Relaxed structures: V3FeGaSe8

One point defect at a time was put into V3FeGaSe8: Se vacancy (next to 1 Ga and 3 V); Se vacancy (next to 3 V); Se vacancy (next to 1 Fe, 1 Ga and 2 V). The perfect cell has 26 atoms. Its lattice was held, and the atoms relaxed.

A neutral Se vacancy (next to 1 Ga and 3 V) in V3FeGaSe8 (R3m), 26-atom cell, spin-polarized, relaxed in r2SCAN (doubtful):
{"group": "R3m", "cell": {"a": 7.221, "c": 35.474}, "sites": [["Fe", "3a", 0, 0, 0.0027], ["Fe", "3a", 0, 0, 0.5073], ["Ga", "3a", 0, 0, 0.2009], ["Ga", "3a", 0, 0, 0.686], ["Se", "3a", 0, 0, 0.1314], ["Se", "3a", 0, 0, 0.3834], ["Se", "3a", 0, 0, 0.8843], ["Se", "9b", 0.1675, 0.3349, 0.4701], ["Se", "9b", 0.171, 0.342, 0.971], ["Se", "9b", 0.179, 0.3579, 0.7205], ["Se", "9b", 0.1827, 0.3653, 0.2239], ["V", "9b", 0.1884, 0.3769, 0.0959], ["V", "9b", 0.1915, 0.383, 0.5972]]}

A neutral Se vacancy (next to 1 Ga and 3 V) in V3FeGaSe8 (R3m), 26-atom cell, spin-polarized, relaxed in PBEsol (doubtful):
{"group": "R3m", "cell": {"a": 7.069, "c": 34.054}, "sites": [["Fe", "3a", 0, 0, 0.0026], ["Fe", "3a", 0, 0, 0.5001], ["Ga", "3a", 0, 0, 0.2025], ["Ga", "3a", 0, 0, 0.677], ["Se", "3a", 0, 0, 0.131], ["Se", "3a", 0, 0, 0.3829], ["Se", "3a", 0, 0, 0.8819], ["Se", "9b", 0.1744, 0.3487, 0.973], ["Se", "9b", 0.1754, 0.3507, 0.4711], ["Se", "9b", 0.1839, 0.3679, 0.7182], ["Se", "9b", 0.1895, 0.3789, 0.224], ["V", "9b", 0.1923, 0.3846, 0.0984], ["V", "9b", 0.2006, 0.4012, 0.5998]]}

A neutral Se vacancy (next to 3 V) in V3FeGaSe8 (R3m), 26-atom cell, spin-polarized, relaxed in r2SCAN:
{"group": "R3m", "cell": {"a": 7.221, "c": 35.474}, "sites": [["Fe", "3a", 0, 0, 0.0059], ["Fe", "3a", 0, 0, 0.492], ["Ga", "3a", 0, 0, 0.2006], ["Ga", "3a", 0, 0, 0.7083], ["Se", "3a", 0, 0, 0.1323], ["Se", "3a", 0, 0, 0.3844], ["Se", "3a", 0, 0, 0.6386], ["Se", "9b", 0.0041, 0.5021, 0.6315], ["Se", "9b", 0.1772, 0.3544, 0.4688], ["Se", "9b", 0.1843, 0.3686, 0.7231], ["Se", "9b", 0.1846, 0.3693, 0.2174], ["V", "9b", 0.0172, 0.5086, 0.2656], ["V", "9b", 0.195, 0.39, 0.0994]]}

A neutral Se vacancy (next to 3 V) in V3FeGaSe8 (R3m), 26-atom cell, spin-polarized, relaxed in PBEsol:
{"group": "R3m", "cell": {"a": 7.069, "c": 34.054}, "sites": [["Fe", "3a", 0, 0, 0.0003], ["Fe", "3a", 0, 0, 0.497], ["Ga", "3a", 0, 0, 0.2004], ["Ga", "3a", 0, 0, 0.6995], ["Se", "3a", 0, 0, 0.1305], ["Se", "3a", 0, 0, 0.3827], ["Se", "3a", 0, 0, 0.6303], ["Se", "9b", 0.1742, 0.3484, 0.9709], ["Se", "9b", 0.1778, 0.3556, 0.4712], ["Se", "9b", 0.1869, 0.3738, 0.22], ["Se", "9b", 0.1882, 0.3764, 0.7202], ["V", "9b", 0.1952, 0.3905, 0.0993], ["V", "9b", 0.1982, 0.3963, 0.598]]}

A neutral Se vacancy (next to 1 Fe, 1 Ga and 2 V) in V3FeGaSe8 (R3m), 26-atom cell, spin-polarized, relaxed in r2SCAN:
25
Lattice="-7.2211 0 0 -3.6105 6.2537 0 3.6105 2.0846 -11.8246" pbc="T T T"
Ga -3.652 6.278 -10.548
Se -3.486 3.837 -9.974
Se 0.029 4.152 -10.042
Se -1.455 7.354 -9.974
V -5.569 3.215 -8.503
V -1.529 3.304 -8.335
V -7.236 5.926 -8.335
Se -3.526 2.036 -7.237
Se 0.053 2.035 -7.044
Se -5.346 5.19 -7.044
Se -1.81 5.214 -6.946
Fe -7.193 4.153 -5.635
Ga -3.609 2.083 -4.771
Se -3.645 6.273 -4.078
Se -5.577 3.22 -3.93
Se -1.673 3.235 -3.924
Se -7.249 6.085 -3.924
V -0.055 1.758 -2.389
V -9.366 5.408 -2.374
V -5.161 5.422 -2.389
Se -7.266 4.195 -1.238
Se -5.379 1.104 -1.068
Se -1.991 1.149 -1.135
Se -3.646 4.106 -1.068
Fe -0.117 0.068 -0.234

A neutral Se vacancy (next to 1 Fe, 1 Ga and 2 V) in V3FeGaSe8 (R3m), 26-atom cell, spin-polarized, relaxed in PBEsol:
25
Lattice="-7.0685 0 0 -3.5343 6.1215 0 3.5343 2.0405 -11.3512" pbc="T T T"
Ga -3.895 6.33 -9.93
Se 0.072 4.04 -9.718
Se -3.436 3.753 -9.578
Se -1.434 7.221 -9.578
V -5.507 3.179 -8.024
V -1.4 3.263 -8
V 0.009 5.702 -8
Se -3.422 1.976 -7.013
Se 0.048 1.925 -6.681
Se -5.177 5.117 -6.681
Se -1.806 5.124 -6.637
Fe -7.02 4.053 -5.646
Ga -3.503 2.022 -4.623
Se -3.543 6.127 -3.994
Se -1.535 3.203 -3.86
Se -7.075 5.849 -3.86
Se -5.506 3.179 -3.85
V -0.036 1.72 -2.307
V -9.151 5.284 -2.283
V -5.042 5.293 -2.307
Se -1.966 1.135 -1.071
Se -7.114 4.107 -1.144
Se -5.247 1.083 -0.962
Se -3.561 4.003 -0.962
Fe -0.118 0.068 -0.137
